Relaxed crystal structures

YbRhIn4 (Pmma), relaxed in r2SCAN:
{"group": "Pmma", "cell": {"a": 8.622, "b": 4.255, "c": 7.408}, "sites": [["Yb", "2e", 0.25, 0, 0.3978], ["Rh", "2e", 0.25, 0, 0.803], ["In", "2a", 0, 0, 0], ["In", "2f", 0.25, 0.5, 0.0677], ["In", "4j", 0.0638, 0.5, 0.6843]]}

CaPdIn4 (Pmma), relaxed in r2SCAN:
{"group": "Pmma", "cell": {"a": 8.535, "b": 4.359, "c": 7.639}, "sites": [["Ca", "2e", 0.25, 0, 0.3936], ["Pd", "2e", 0.25, 0, 0.794], ["In", "2a", 0, 0, 0], ["In", "2f", 0.25, 0.5, 0.069], ["In", "4j", 0.0622, 0.5, 0.6854]]}

NaPdIn4 (Pmma), relaxed in r2SCAN:
{"group": "Pmma", "cell": {"a": 8.739, "b": 4.258, "c": 7.526}, "sites": [["Na", "2e", 0.25, 0, 0.406], ["Pd", "2e", 0.25, 0, 0.8052], ["In", "2a", 0, 0, 0], ["In", "2f", 0.25, 0.5, 0.0775], ["In", "4j", 0.0637, 0.5, 0.6845]]}

CaPdHg2In2 (Pmma), relaxed in r2SCAN:
{"group": "Pmma", "cell": {"a": 8.968, "b": 4.09, "c": 7.537}, "sites": [["Ca", "2e", 0.25, 0, 0.4209], ["Pd", "2e", 0.25, 0, 0.8142], ["In", "2a", 0, 0, 0], ["In", "2f", 0.25, 0.5, 0.0725], ["Hg", "4j", 0.0471, 0.5, 0.6839]]}

Cu2HgIn3 (Pmma), relaxed in r2SCAN:
{"group": "Pmma", "cell": {"a": 8.904, "b": 4.446, "c": 6.251}, "sites": [["Cu", "2a", 0, 0, 0], ["Cu", "2f", 0.25, 0.5, 0.507], ["Hg", "2e", 0.25, 0, 0.2552], ["In", "2e", 0.25, 0, 0.7548], ["In", "4j", -0.0038, 0.5, 0.75]]}

CaCuHg2In2 (Pmma), relaxed in r2SCAN:
{"group": "Pmma", "cell": {"a": 8.39, "b": 4.212, "c": 7.646}, "sites": [["Ca", "2e", 0.25, 0, 0.4076], ["Cu", "2e", 0.25, 0, 0.8029], ["In", "2a", 0, 0, 0], ["In", "2f", 0.25, 0.5, 0.0695], ["Hg", "4j", 0.0577, 0.5, 0.6838]]}

LiPdIn4 (Pmma), relaxed in r2SCAN:
{"group": "Pmma", "cell": {"a": 8.744, "b": 4.193, "c": 7.335}, "sites": [["Li", "2e", 0.25, 0, 0.428], ["Pd", "2e", 0.25, 0, 0.8007], ["In", "2a", 0, 0, 0], ["In", "2f", 0.25, 0.5, 0.0938], ["In", "4j", 0.0644, 0.5, 0.6807]]}
